Relaxed surfaces of Mg3AlZn16O21H20F19 (P1)

Miller indices refer to the conventional cell with roughly a = 8.0 Å, b = 9.1 Å, c = 10.4 Å, alpha = 80.7°, beta = 108.0°, gamma = 98.8°. A slab's termination, or an adsorbate's site, needn't be the most stable one. Unless it was free, the lattice is the bulk crystal's, which may come from another functional.

A (001) slab (2 Al, 38 F, 40 H, 6 Mg, 42 O and 32 Zn atoms), relaxed in r2SCAN with the first 100 atoms held:
160
Lattice="7.9792 0 0 -1.3718 9.0355 0 0 0 35.0623" pbc="T T F"
H 5.521 2.426 11.614
F 0.325 0.805 11.717
O 5.451 5.137 11.729
H 3.705 8.021 11.803
Zn 1.464 2.622 11.99
O 2.618 4.321 12.222
H 5.847 5.902 12.178
O 4.014 8.847 12.222
Zn 1.856 6.144 12.563
O 1.161 8.026 12.637
F -0.312 3.448 12.741
Zn 3.705 0.691 12.865
F 6.422 7.278 13.132
F 4.892 2.46 13.22
H 7.641 0.939 13.274
Zn 4.345 4.501 13.276
H 0.743 8.04 13.521
O 2.183 1.755 13.663
F 3.628 6.485 13.683
H 0.392 4.701 13.782
Zn 4.792 8.254 14.029
H 2.618 2.508 14.111
O 7.302 0.929 14.193
O 0.745 5.51 14.198
Zn 6.547 2.783 14.492
O 5.868 4.67 14.623
F 4.395 0.035 14.802
Zn 6.992 6.354 14.909
F 3.174 3.879 15
F 0.211 8.122 15.155
Zn 1.032 1.13 15.262
H 3.124 6.621 15.262
H 5.414 4.695 15.485
F 0.356 3.104 15.575
H 5.038 1.359 15.712
O 5.384 7.359 15.822
Zn 1.571 4.901 15.94
O 5.402 2.158 16.139
O 2.778 6.604 16.178
H 5.826 8.132 16.225
Zn 1.873 8.42 16.444
O 2.582 1.285 16.57
Zn 3.696 2.994 16.848
F -0.231 5.71 16.751
F 7.841 0.527 16.952
F 4.882 5.018 17.072
H -0.245 3.305 17.154
H 2.154 1.3 17.45
Al 4.227 6.741 17.434
O 2.243 4.09 17.637
H 0.369 7.031 17.589
F 3.775 8.569 17.562
Zn 6.275 1.583 17.862
O 0.745 7.824 18.019
O 7.381 3.272 18.063
H 2.663 4.9 18.11
Zn 6.613 5.09 18.435
O 5.841 6.99 18.487
F 4.489 2.297 18.68
O 3.242 6.192 18.832
Zn -0.882 8.682 18.785
F 1.626 1.498 19.058
Mg 1.096 3.452 19.24
H 3.062 8.947 19.171
H 5.488 7.015 19.4
F 0.453 5.381 19.518
O 6.925 0.685 19.554
H 5.176 3.597 19.604
Mg 1.646 7.082 19.714
H 7.341 1.441 20.013
O 5.536 4.411 20.002
O 2.687 8.909 20.067
Zn 3.31 1.716 20.412
O 2.699 3.611 20.504
Mg 3.822 5.373 20.611
F -0.105 7.929 20.593
F -0.032 2.836 20.831
F 4.99 7.045 21.028
Zn 5.752 0.039 21.148
H -0.222 5.579 21.104
H 2.332 3.64 21.406
F 5.115 2.019 21.51
O 2.261 6.351 21.521
H 1.887 0.199 21.595
Zn 6.254 3.836 21.782
O 2.197 1.025 22.014
O -0.572 5.535 22.014
H 2.658 7.116 21.97
O 7.322 0.204 22.429
Zn 6.646 7.358 22.355
F 4.477 4.662 22.533
Zn 0.516 1.905 22.657
F 3.232 8.492 22.924
F 1.702 3.674 23.012
H 4.452 2.153 23.066
Zn 1.156 5.715 23.068
H 6.904 0.218 23.313
O 6.972 2.969 23.455
F 0.438 7.699 23.475
H 5.182 5.914 23.574
F -0.204 4.851 6.575
H 2.94 2.205 7.217
F 1.531 8.595 7.186
H 4.396 6.933 7.469
F -0.915 7.355 7.733
Al -0.547 5.679 7.978
O 2.648 2.244 8.136
Zn 1.515 0.323 8.221
O 3.927 6.601 8.235
O 1.136 5.722 8.741
Zn 2.439 7.637 8.735
F -0.116 1.057 8.805
Zn 1.886 3.931 8.774
O 6.399 5.002 9.137
F 4.874 0.435 9.173
H 6.198 7.786 9.338
Mg 4.255 2.226 9.545
F 3.682 4.118 9.714
H 0.951 5.846 9.701
H 0.385 2.36 9.758
O 0.9 8.417 9.819
Mg 4.794 5.902 9.902
O 0.737 3.169 10.188
H 2.698 0.091 10.328
O 5.898 7.734 10.26
Zn 6.506 0.505 10.581
O 5.89 2.396 10.707
Mg 7 4.161 10.839
F 3.099 6.682 10.793
F 3.129 1.625 11.024
F 0.234 5.815 11.23
H 2.989 4.4 11.329
Zn -0.406 7.849 11.363
Zn 2.964 0.366 23.812
H 7.401 3.761 23.849
O 4.094 2.148 23.985
O 5.531 6.724 23.995
Zn 3.322 3.972 24.419
O 2.644 5.848 24.482
F 1.153 1.243 24.613
F -0.061 5.064 24.726
Zn 3.806 7.531 24.781
F 6.276 0.396 24.905
Zn 5.805 2.417 24.953
H 2.139 5.934 25.299
F 5.141 4.226 25.454
O 2.163 8.489 25.478
H 1.972 2.457 25.684
Zn 6.312 6.199 25.841
Zn -0.055 0.425 25.995
O 2.165 3.352 26.003
H 0.324 7.927 26.022
H 3.801 0.017 26.209
Zn 0.45 3.995 26.389
O -0.579 7.868 26.389
O 7.235 2.243 26.478
F 4.696 7.136 26.527
H 6.798 2.352 27.331
O -0.764 5.102 27.301
H -0.386 5.759 27.892

A (001) slab (2 Al, 38 F, 40 H, 6 Mg, 42 O and 32 Zn atoms), relaxed in r2SCAN with the first 101 atoms held:
160
Lattice="7.9792 0 0 -1.3718 9.0355 0 0 0 34.8828" pbc="T T F"
H 5.344 0.086 11.478
Al -0.562 5.528 11.462
H 3.558 5.818 11.617
F -1.015 7.355 11.59
O 5.432 2.876 11.665
Zn 1.485 0.37 11.89
O 3.934 6.61 12.047
O 2.591 2.058 12.091
H 5.852 3.687 12.138
Zn 1.824 3.877 12.463
O 1.051 5.777 12.515
F 7.679 1.083 12.708
Zn 2.308 7.468 12.813
O 6.431 4.978 12.86
F 4.816 0.284 13.086
H 6.251 7.734 13.199
Mg 4.285 2.239 13.268
H 0.698 5.801 13.428
F 3.643 4.167 13.546
H 0.386 2.383 13.632
O 0.764 8.507 13.582
Mg 4.835 5.869 13.742
H 2.552 0.228 14.041
O 0.747 3.197 14.03
O 5.877 7.695 14.095
Zn 6.499 0.503 14.44
O 5.889 2.397 14.532
Mg 7.012 4.159 14.639
F 3.084 6.715 14.621
F 3.157 1.622 14.859
H 2.967 4.365 15.132
F 0.201 5.832 15.056
Zn -0.409 7.86 15.176
H 5.521 2.426 15.434
F 0.325 0.805 15.538
O 5.451 5.137 15.549
H 3.705 8.021 15.623
Zn 1.464 2.622 15.81
O 2.618 4.321 16.042
H 5.847 5.902 15.998
O 4.014 8.847 16.042
Zn 1.856 6.144 16.383
O 1.161 8.026 16.457
F -0.312 3.448 16.561
Zn 3.705 0.691 16.685
F 4.892 2.46 17.04
F 6.422 7.278 16.952
H 7.641 0.939 17.094
Zn 4.345 4.501 17.096
H 0.743 8.04 17.341
O 2.183 1.755 17.483
F 3.628 6.485 17.503
H 0.392 4.701 17.602
Zn 4.792 8.254 17.849
H 2.618 2.508 17.931
O 7.302 0.929 18.013
O 0.745 5.51 18.018
Zn 6.547 2.783 18.313
O 5.868 4.67 18.443
F 4.395 0.035 18.622
Zn 6.992 6.354 18.729
F 3.174 3.879 18.82
F 0.211 8.122 18.975
Zn 1.032 1.13 19.082
H 3.124 6.621 19.082
H 5.414 4.695 19.305
F 0.356 3.104 19.395
H 5.038 1.359 19.532
O 5.384 7.359 19.642
Zn 1.571 4.901 19.76
O 5.402 2.158 19.959
O 2.778 6.604 19.998
H 5.826 8.132 20.045
Zn 1.873 8.42 20.265
O 2.582 1.285 20.391
F -0.231 5.71 20.571
Zn 3.696 2.994 20.668
F 7.841 0.527 20.772
F 4.882 5.018 20.892
H -0.245 3.305 20.974
H 2.154 1.3 21.27
Al 4.227 6.741 21.254
H 0.369 7.031 21.409
F 3.775 8.569 21.382
O 2.243 4.09 21.457
Zn 6.275 1.583 21.682
O 0.745 7.824 21.839
O 7.381 3.272 21.883
H 2.663 4.9 21.93
Zn 6.613 5.09 22.255
O 5.841 6.99 22.307
F 4.489 2.297 22.5
Zn -0.882 8.682 22.605
O 3.242 6.192 22.652
F 1.626 1.498 22.878
H 3.062 8.947 22.991
Mg 1.096 3.452 23.06
H 5.488 7.015 23.22
F 0.453 5.381 23.339
O 6.925 0.685 23.374
H 5.176 3.597 23.424
H 1.518 8.959 7.193
F 1.165 6.137 7.309
H 4.243 4.857 7.69
O 1.224 9.003 8.11
O 1.011 3.293 8.21
O 3.787 4.298 8.322
H 0.069 3.243 8.457
Zn 0.228 7.296 8.466
Zn 1.783 1.707 8.767
Zn 2 4.912 8.753
F 6.397 7.799 8.756
F 6.388 2.721 9.074
F 3.449 7.139 9.057
H 6.347 5.458 9.263
Zn 2.851 8.964 9.435
F 3.597 1.847 9.603
H 0.205 0.123 9.717
Zn 4.778 3.69 9.913
O 0.669 6.059 9.946
O 0.616 0.899 10.148
O 5.995 5.432 10.159
H 1.289 6.621 10.437
Zn 5.029 7.207 10.41
O 5.803 0.094 10.606
Zn 6.925 1.888 10.844
F 2.916 4.464 10.77
F 1.649 8.346 10.936
F 0.085 3.794 11.115
H 2.99 2.138 11.211
Mg 1.644 7.087 23.525
H 7.351 1.458 23.811
O 5.546 4.404 23.819
O 2.681 8.895 23.891
Zn 3.215 1.658 24.361
O 2.669 3.605 24.376
Mg 3.852 5.36 24.437
F -0.125 7.884 24.374
F -0.062 2.836 24.602
H -0.544 5.411 24.829
F 4.948 7.099 24.787
Zn 5.773 0.109 24.884
F 5.043 1.942 25.323
H 2.44 3.679 25.317
O 2.277 6.406 25.351
Zn 5.975 3.752 25.777
O -0.79 5.481 25.769
H 2.745 7.091 25.835
O 2.121 1.222 25.984
Zn 6.704 7.39 25.982
O 7.14 0.019 26.317
H 2.109 0.304 26.274
F 4.411 4.789 26.255
Zn 0.57 2.172 26.424
Zn 0.992 5.675 26.599
F 1.494 3.925 27.07
H 6.822 0.274 27.188
O 6.911 2.738 27.214
F 0.269 7.355 27.315
H 7.084 3.294 27.979

A (10-1) slab (2 Al, 38 F, 40 H, 6 Mg, 42 O and 32 Zn atoms), relaxed in r2SCAN with the first 79 atoms held:
160
Lattice="9.1391 0 0 0.481 10.9575 0 0 0 29.467" pbc="T T F"
Zn 6.743 0.187 11.341
H 6.744 2.651 11.373
F 4.641 0.198 11.601
F 0.58 8.452 11.595
O 0.35 3.046 11.742
O 5.047 5.74 11.69
H 1.712 9.778 11.919
Zn 1.252 1.286 12.019
H 1.088 3.71 12.009
Mg 1.381 6.491 11.975
O 6.665 2.054 12.144
O 2.46 10.361 12.153
F 7.01 7.641 12.263
O 2.278 4.699 12.37
H 5.029 5.107 12.429
Zn 4.686 2.108 12.532
Zn 4.956 7.468 12.723
H 4.961 9.926 12.794
F 7.378 4.854 13.018
F 2.859 7.495 13.044
O 2.755 2.149 13.207
Zn 8.187 2.912 13.233
O 7.67 10.268 13.159
H 8.561 6.072 13.384
Zn 8.635 8.513 13.391
H 8.35 10.912 13.444
O 9.311 6.642 13.633
O 4.885 9.32 13.558
F 9.14 1.089 13.719
F 4.548 3.961 13.73
H 2.72 1.485 13.926
Al 2.673 3.924 13.942
Zn 2.92 9.436 13.953
H 2.754 6.259 14.21
F 5.156 1.194 14.372
F 0.871 3.775 14.452
O 1.003 9.347 14.534
O 5.419 6.608 14.562
H 6.369 2.382 14.709
Zn 6.39 10.159 14.72
H 6.105 7.253 14.825
O 7.105 2.979 14.946
Zn 6.405 4.867 14.867
O 2.677 5.597 14.928
F 2.51 0.289 15.061
F 7.393 8.347 15.18
H 0.994 8.692 15.257
Zn 0.683 5.766 15.379
Zn 0.44 0.109 15.612
H 0.472 2.571 15.59
F 7.48 0.165 15.846
O 3.11 3.038 15.77
F 3.3 8.445 15.905
O 7.909 5.651 15.98
H 3.808 3.647 16.084
Zn 4.161 6.535 16.132
Zn 4.084 1.234 16.172
H 4.498 9.704 16.179
O 0.379 2 16.375
O 5.268 10.271 16.375
F 5.126 4.678 16.517
F 0.697 7.561 16.539
H 7.889 4.998 16.705
Zn 7.55 2.058 16.781
Mg 7.833 7.467 16.973
H 7.833 9.963 17.119
F 1.125 4.806 17.22
O 5.605 2 17.333
F 5.821 7.408 17.261
O 1.384 10.218 17.368
Zn 1.875 2.868 17.466
H 2.341 5.91 17.552
H 2.081 10.847 17.62
Mg 2.2 8.379 17.733
O 3.068 6.515 17.797
O 7.749 9.318 17.844
F 2.875 1.089 17.884
F 7.599 3.84 17.918
H 5.563 1.33 18.047
H 3.865 2.438 6.939
F 7.098 8.308 7.293
H 8.137 9.933 7.35
O 6.573 2.87 7.442
H 7.173 3.63 7.418
O 8.721 10.563 7.8
O 3.712 2.298 7.876
F 4.031 7.723 7.883
Zn 7.584 1.358 7.952
F 8.482 4.923 8.039
Zn 7.805 6.693 8.017
Zn 2.004 2.392 8.549
F 0.394 7.528 8.549
H 2.185 10.09 8.455
O 0.111 2.19 8.834
Zn 2.395 7.678 8.776
H 4.876 0.042 8.919
Zn 5.695 8.596 8.889
O 4.741 10.257 8.851
Zn 5.301 3.073 8.963
F 4.559 4.936 8.994
H 5.627 6.116 9.092
O 6.363 6.741 9.331
O 1.995 9.577 9.251
F 6.283 1.167 9.509
F 1.837 4.145 9.51
Zn 9.167 9.643 9.547
H 0.097 1.55 9.579
Mg 9.003 4.01 9.87
H 9.115 6.523 10.105
F 2.326 1.265 10.206
F 7.054 3.893 10.211
O 7.343 9.409 10.216
O 2.62 6.687 10.391
H 3.595 2.301 10.527
Zn 3.617 10.25 10.457
O 4.28 2.957 10.742
Mg 3.415 4.824 10.655
H 3.35 7.248 10.723
F 8.798 0.397 10.786
O 8.926 5.844 10.768
F 4.504 8.429 10.909
H 7.309 8.727 10.911
Zn 6.942 5.853 11.106
Zn 5.82 9.389 18.217
H 5.466 6.089 18.393
Zn 5.566 3.611 18.511
F 8.09 1.09 18.619
O 8.361 6.558 18.714
F 3.446 3.701 18.754
O 3.89 9.242 18.841
H 9.156 2.356 18.922
H 9.073 7.231 18.985
Zn 9.076 4.754 19.097
Mg 9.267 10.053 19.095
O 0.756 2.944 19.196
O 5.423 5.544 19.209
F 5.262 0.227 19.291
O 1.056 8.222 19.396
Zn 3.48 5.565 19.47
Zn 3.271 0.1 19.627
H 3.979 8.63 19.59
F 1.694 10.94 19.994
Zn 6.939 6.527 20.079
F 6.232 8.26 20.139
O 6.046 2.786 20.285
O 1.631 5.576 20.344
Zn 7.099 1.198 20.495
H 6.558 3.471 20.744
O 8.098 10.355 20.715
Zn 1.222 1.832 20.824
F 7.848 4.99 20.798
Al 1.641 7.393 20.763
F 3.377 7.378 20.786
H 7.361 9.734 20.759
H 3.764 2.151 20.879
O 3.085 1.473 20.985
H 1.507 5.036 21.134
O 8.677 1.941 21.653
F 0.981 7.531 22.267
H 8.654 1.373 22.43

A (110) slab (2 Al, 38 F, 40 H, 6 Mg, 42 O and 32 Zn atoms), relaxed in r2SCAN with the first 67 atoms held:
160
Lattice="10.3697 0 0 -3.9337 12.3939 0 0 0 26.9694" pbc="T T F"
F 4.636 0.431 11.144
O 1.869 0.463 11.316
Zn 6.497 6.632 11.273
O 9.692 1.9 11.513
H 1.516 6.662 11.574
H 0.886 9.739 11.588
Zn 3.267 1.926 11.675
H 8.735 1.851 11.676
F 6.953 2.099 11.679
O 4.673 3.472 11.688
F -0.696 4.99 11.901
Mg 6.308 9.623 11.91
F 1.804 3.403 11.98
Zn 3.198 4.949 11.955
H 7.98 4.85 12.001
O 7.006 4.825 12.102
F 4.631 6.444 12.267
Zn 0.094 0.236 12.357
O 1.895 6.458 12.45
H 5.008 3.348 12.598
O -0.685 7.919 12.623
H 5.453 0.21 12.653
H -1.647 7.845 12.772
Zn 3.215 7.944 12.821
Zn -0.158 3.222 12.943
F 6.994 7.951 12.88
O 4.516 9.455 12.937
Zn 3.196 10.931 13.049
F -0.66 10.999 12.999
F 1.715 9.422 13.069
H -2.375 10.955 13.189
F 8.534 0.09 13.347
O -3.343 10.946 13.299
Zn 0.084 6.259 13.444
O 5.838 0.024 13.531
O 3.271 1.539 13.699
H 5.391 6.175 13.735
H 2.301 1.48 13.815
H 4.929 9.312 13.867
F 0.611 1.541 13.964
Zn 7.129 1.512 13.957
O 8.421 3.068 13.995
F 3.27 4.587 14.073
Zn -0.201 9.245 14.084
F 5.664 2.998 14.159
H 1.553 4.503 14.159
Zn 7.098 4.57 14.213
O 0.588 4.522 14.316
F -1.89 6.143 14.457
Zn 0.07 12.245 14.541
O 5.775 6.002 14.617
H 8.815 2.955 14.882
O 3.268 7.63 14.898
Mg 7.011 7.615 14.94
H 5.413 12.312 14.872
H 2.298 7.571 15.023
F 0.637 7.523 15.059
O -1.927 9.067 15.088
Zn 3.779 2.844 15.164
O 5.583 9.016 15.284
F 3.28 10.377 15.338
H 1.58 10.474 15.258
Mg 6.989 10.497 15.342
O 0.623 10.532 15.436
F -1.85 11.995 15.548
Zn 4.011 5.859 15.605
O 5.773 12.105 15.754
H 1.766 8.804 7.422
F 2.15 5.365 7.535
H 4.913 6.559 7.693
O 4.423 7.364 7.884
H 7.76 0.884 8.019
O 1.653 8.552 8.342
O 6.695 10.209 8.259
Zn 5.417 8.803 8.558
F 4.085 10.28 8.642
F 1.553 11.687 8.705
Zn 2.641 6.965 8.766
O 8.203 0.768 8.867
Zn 2.283 4.034 8.875
H -2.952 10.122 8.895
Zn 5.626 11.721 8.866
F 0.41 0.904 9.086
H 4.84 2.389 9.307
H 7.827 7.176 9.286
O 5.807 2.391 9.384
Mg 9.409 2.307 9.528
F 3.082 2.439 9.563
O 0.482 3.772 9.563
Zn 2.2 10.012 9.554
O 8.138 3.767 9.846
H 4.163 5.354 9.837
Zn 6.344 0.582 9.924
F 5.804 5.152 9.867
Mg -0.923 5.199 9.973
O 3.195 5.436 9.979
F 0.481 6.648 10.057
O -2.109 6.928 10.109
H 1.487 0.708 10.44
H 0.808 3.553 10.454
O 5.683 8.281 10.494
Al 6.514 3.594 10.577
Zn -0.672 8.23 10.622
H 4.718 8.187 10.661
F 3.039 8.335 10.692
O 0.44 9.842 10.717
F -2.251 9.82 10.817
H 3.958 11.251 10.84
F 5.736 11.277 10.888
O 3.009 11.335 11.022
Zn -0.791 11.354 11.024
O 7.216 1.089 15.961
H -1.56 8.976 15.979
H 6.259 1.034 16.095
Al 4.084 8.874 16.14
Zn 0.698 1.09 16.194
F 4.502 1.126 16.153
H -1.059 5.878 16.172
O 1.976 2.697 16.308
H 5.559 4.129 16.253
Zn 0.651 4.205 16.295
F -0.737 2.674 16.403
F 7.206 4.066 16.383
O 4.599 4.129 16.473
F 2.156 5.631 16.687
Zn 4.1 11.862 16.91
O -0.525 5.677 16.964
Zn 0.78 7.13 17.043
O 7.176 7.11 17.139
F 4.441 7.37 17.111
H -0.942 11.851 17.082
H 2.35 2.607 17.207
H 6.208 7.115 17.275
F -3.109 10.135 17.315
Mg 7.907 2.447 17.4
O 2.014 8.63 17.354
Zn 0.778 10.215 17.398
F -0.612 8.681 17.56
O 4.346 10.016 17.587
H 5.26 9.923 17.878
F 2.064 11.659 17.916
O -0.566 11.669 17.972
Zn 4.651 0.797 18.144
H 2.574 8.577 18.139
O 0.8 0.681 18.188
Zn 7.811 5.496 18.227
F 8.544 0.818 18.321
H -0.14 0.775 18.439
Zn 4.89 3.744 18.383
O 6.061 2.124 18.489
Zn -2.435 8.402 18.451
F 3.466 2.426 18.637
Zn -2.457 11.435 18.74
O 8.322 3.759 18.826
F 5.826 5.24 18.957
H 6.526 2.053 19.331
H 9.071 3.762 19.421
F -1.858 6.864 19.499
O -2.544 9.848 19.76
H -2.153 9.705 20.623

A (101) slab (2 Al, 38 F, 40 H, 6 Mg, 42 O and 32 Zn atoms), relaxed in r2SCAN with the first 63 atoms held:
160
Lattice="9.1391 0 0 2.8764 14.6227 0 0 0 24.7084" pbc="T T F"
O 2.028 1.58 10.386
H 10.118 9.668 10.403
H 10.924 13.166 10.532
O 4.934 11.458 10.606
Zn 0.727 0.106 10.652
F 3.573 4.01 10.728
F 8.697 3.273 10.772
Mg 1.57 3.567 10.753
Zn 2.372 7.298 10.812
Zn 2.966 11.082 10.769
O 10.16 10.534 10.859
H 5.027 12.366 10.948
H 2.766 1.498 11.097
F 1.13 5.529 11.126
O 11.66 13.096 11.171
F 6.176 4.856 11.413
O 7.665 12.316 11.446
H 3.871 5.546 11.479
O 7.761 7.351 11.634
H 4.589 9.053 11.641
Zn 6.43 10.636 11.731
Mg 5.076 3.075 11.834
F 5.426 13.783 11.807
Al 7.228 14.314 11.815
F 9.103 14.528 11.795
O 3.879 6.416 11.918
Zn 5.796 7.001 11.85
H 7.837 8.248 12.015
O 3.956 1.412 12.146
H 8.363 12.175 12.116
O 5.336 8.982 12.266
O 10.547 7.987 12.443
F 9.057 0.829 12.467
H 6.708 1.464 12.555
H 7.374 4.925 12.699
O 1.486 3.218 12.769
Zn 9.266 6.453 12.751
Zn 10.101 9.972 12.806
F 3.015 10.458 12.789
Zn 8.661 2.919 12.914
F 7.998 9.724 12.885
O 6.726 2.343 12.969
Zn 10.96 13.672 12.97
H 2.087 7.883 13.139
H 1.57 4.088 13.198
F 9.681 12.031 13.225
O 8.144 4.886 13.298
O 4.261 3.915 13.51
F 5.68 11.387 13.536
H 3.305 11.934 13.584
H 1.101 0.798 13.738
O 7.232 13.807 13.691
Mg 3.059 2.269 13.769
Zn 3.798 5.833 13.863
F 5.867 6.412 13.89
F 1.698 5.623 13.978
Zn 4.609 9.61 14.045
O 3.325 12.806 14.021
Zn 5.238 13.416 13.973
H 4.433 0.052 14.138
H 4.958 3.839 14.183
F 3.359 7.918 14.305
O 1.851 0.709 14.355
H 2.867 9.643 6.909
O 11.671 13.878 7
H 7.831 7.724 7.095
F 9.987 6.512 7.152
H 3.466 13.727 7.204
O 2.624 8.827 7.353
H 8.719 11.061 7.37
F 6.595 0.847 7.618
F 1.341 1.549 7.586
Zn 8.53 1.141 7.672
O 8.007 8.432 7.723
Zn 9.917 8.739 7.691
F 8.213 3.339 7.819
H 6.202 9.614 7.776
O 9.549 10.911 7.84
Zn 10.736 12.439 7.751
O 5.275 9.873 7.881
Zn 9.338 4.955 7.99
H 1.695 3.132 8.227
F 3.943 2.474 8.252
O 5.459 4.987 8.391
H 2.34 6.667 8.384
Mg 4.138 8.405 8.615
F 7.174 12.14 8.574
O 1.746 3.999 8.684
Zn 3.639 4.573 8.711
H 5.541 5.912 8.664
F 3.069 11.487 8.682
Zn 5.236 11.631 8.652
F 4.858 13.671 8.681
Zn 2.911 0.901 8.766
O 3.08 6.621 9.013
H 5.158 2.538 9.349
O 8.145 5.697 9.379
F 9.735 13.157 9.369
H 7.26 13.661 9.41
Zn 6.882 4.124 9.471
Zn 6.331 0.593 9.575
F 5.686 7.516 9.581
Zn 7.757 7.755 9.599
O 8.349 0.93 9.669
F 9.902 8.158 9.689
Zn 8.629 11.443 9.817
O 7.287 14.532 9.856
H 8.41 1.833 10.047
O 5.893 2.512 10.006
F 7.47 9.782 10.144
H 8.719 5.602 10.16
F 3.424 9.062 10.324
F 8.508 7.291 14.539
H 7.088 11.288 14.458
H 6.116 7.805 14.552
O 10.006 14.419 14.614
O 10.102 9.69 14.835
F 4.484 1.582 14.987
Zn 6.649 1.788 14.957
O 6.146 8.669 15.022
Zn 8.163 9.257 14.997
Zn 7.559 5.569 15.098
Zn 8.779 12.912 15.119
F 8.684 2.274 15.189
H 10.163 10.598 15.204
O 7.697 11.213 15.214
H 10.676 14.393 15.33
F 6.241 3.988 15.434
F 2.165 3.164 15.615
O 3.674 10.343 15.768
O 3.634 5.672 15.91
Zn 2.452 8.821 15.938
Zn 1.635 5.435 16.005
Mg 3.157 12.399 15.961
Zn 1.196 1.356 16.076
H 8.935 3.917 16.105
F 10.416 12.023 16.068
F 5.11 12.752 16.109
O 8.966 4.866 16.306
H 3.754 6.58 16.26
H 4.455 10.248 16.467
F 2.934 14.309 16.452
O 1.559 7.331 16.72
O 6.242 1.435 16.847
Al 6.048 8.485 16.845
Mg 6.59 11.711 16.795
Zn 5.173 4.904 16.86
O 6.456 6.435 16.856
H 9.785 7.578 16.914
F 7.712 13.258 16.86
F 7.844 8.547 17.018
Zn 4.364 1.718 17.069
F 4.398 7.881 17.055
O 5.713 10.119 17.319
O 2.626 1.013 17.388
H 7.237 6.272 17.401
H 2.675 0.054 17.466
H 6.805 1.831 17.515
O 4.551 3.501 17.965
H 3.746 3.747 18.428

A (011) slab (2 Al, 38 F, 40 H, 6 Mg, 42 O and 32 Zn atoms), relaxed in r2SCAN with the first 92 atoms held:
160
Lattice="7.9792 0 0 1.8177 12.5326 0 0 0 30.9049" pbc="T T F"
H 4.48 0.699 11.424
O 4.596 3.272 11.549
Zn 6.61 5.981 11.497
F 3.603 9.817 11.509
Zn 0.452 0.564 11.775
O 7.202 4.021 11.917
Zn 4.151 7.809 11.921
O 6.335 10.557 11.91
F 2.028 5.019 12.097
O 9.172 11.448 12.222
Al 6.045 2.377 12.44
H 8.087 7.645 12.371
H 5.967 9.87 12.496
F 4.841 5.887 12.617
F 4.089 12.431 12.678
H 2.186 2.436 12.763
H 7.644 4.189 12.772
O 5.06 0.941 12.883
O 7.748 6.921 12.936
Zn 1.91 9.698 12.884
Zn 3.691 4.197 13.135
O 7.659 1.709 13.292
O 2.629 7.85 13.251
Mg 7.458 11.573 13.354
F 5.338 8.636 13.525
O 2.563 2.595 13.651
Zn 1.478 6.21 13.76
H 3.413 11.316 13.823
H 7.305 1.011 13.881
F 5.592 3.417 13.948
F 8.113 9.627 13.998
Mg 3.463 0.808 14.129
H 3.064 7.97 14.118
H 5.484 6.002 14.22
F 8.287 4.514 14.344
O 3.064 10.577 14.356
Zn 6.993 7.843 14.571
O 3.028 5.285 14.698
O 5.897 11.472 14.686
Zn 0.936 2.532 14.799
F 8.626 12.291 14.921
O 5.848 6.167 15.111
H 4.879 2.396 15.248
Zn 4.791 9.866 15.154
F 1.713 0.649 15.34
H 2.6 4.607 15.258
F 8.781 7.198 15.497
H 8.817 9.596 15.626
H 6.293 11.599 15.564
Zn 6.721 4.462 15.737
F 3.62 8.131 15.745
O 4.505 1.672 15.777
Zn 2.302 11.449 15.993
O 7.371 2.579 16.091
O 6.314 8.919 16.127
Zn 4.142 6.135 16.207
F 2.072 3.474 16.417
O 9.171 9.776 16.518
Zn 6.198 0.93 16.581
H 8.18 6.09 16.641
H 5.86 8.261 16.685
F 4.935 4.268 16.805
H 2.333 0.681 16.985
H 7.787 2.693 16.969
F 4.074 10.786 16.959
Zn 2.017 8.034 17.129
O 7.826 5.359 17.182
F 6.868 11.712 17.235
Zn 3.755 2.553 17.432
O 7.768 0.033 17.51
O 2.689 6.203 17.555
Zn 7.438 9.747 17.621
O 2.643 0.87 17.893
F 5.328 7.223 17.928
Mg 1.542 4.552 18.057
H 3.57 9.638 18.05
H 9.168 11.884 18.072
F 8.194 7.905 18.268
F 5.561 1.884 18.354
H 5.621 4.358 18.397
H 3.109 6.338 18.484
F 8.393 2.924 18.569
O 3.224 8.912 18.609
Zn 5.238 11.62 18.557
Zn 7.059 6.203 18.835
Zn 0.962 0.916 18.981
O 3.145 3.663 18.97
O 5.83 9.661 18.977
F 8.636 10.658 19.156
O 5.982 4.555 19.281
H 4.898 0.751 19.43
Al 4.673 8.016 19.5
H 6.947 0.559 7.137
F 2.613 6.676 7.905
H 7.606 8.785 7.932
O 7.107 0.396 8.067
O 2.686 9.743 8.419
F 4.587 2.165 8.487
H 2.116 3.789 8.454
H 3.623 9.818 8.678
O 7.888 8.567 8.822
Zn 1.843 11.369 8.777
Zn 1.758 8.153 9.08
Zn 5.617 0.651 9.288
Zn 3.392 5.678 9.317
O 2.393 3.943 9.365
F 5.324 10.33 9.368
H 1.53 0.554 9.589
F 8.115 11.254 9.831
F 5.143 5.198 9.882
H 5.615 7.488 9.904
Zn 3.484 2.384 10.11
F 8.118 5.801 10.125
O 3.048 12.315 10.079
Zn 6.974 9.46 10.334
O 4.056 0.546 10.502
O 2.802 7.143 10.487
Zn 0.843 4.113 10.725
F 6.708 1.655 10.84
O 5.822 7.721 10.817
Mg 4.738 11.355 10.937
H 4.933 4.015 10.993
H 2.09 6.799 11.044
F 1.579 2.27 11.15
F 8.722 8.808 11.344
H 8.784 11.23 11.355
H 2.761 2.936 19.502
H 9.126 8.255 19.621
F 3.512 11.584 19.638
F 0.914 5.539 19.708
H 6.213 9.855 19.854
O 4.531 0.061 20.025
O 3.766 6.516 19.985
Zn 6.797 2.872 20.055
O 7.41 0.999 20.314
Mg 4.221 4.614 20.294
O 6.307 7.321 20.376
Zn 2.54 9.993 20.361
F 2.184 1.808 20.499
O 1.433 8.305 20.551
Zn 8.004 11.77 20.923
Mg 2.048 6.451 21.023
H 5.887 6.707 20.99
F 4.24 8.951 20.978
F 4.922 2.933 21.111
H 7.844 0.919 21.174
Zn 7.708 8.274 21.454
F 6.994 9.996 21.54
Zn 4.021 1.17 21.644
O 7.845 3.552 21.653
O 1.715 11.13 21.719
H 7.785 4.501 21.813
O 2.796 4.715 21.845
Zn 1.641 3.053 21.999
F 8.475 6.682 22.321
F 5.445 0.233 22.532
H 1.569 10.764 22.593
H 3.23 4.715 22.703
O 2.857 1.972 23.009
H 2.541 1.377 23.692
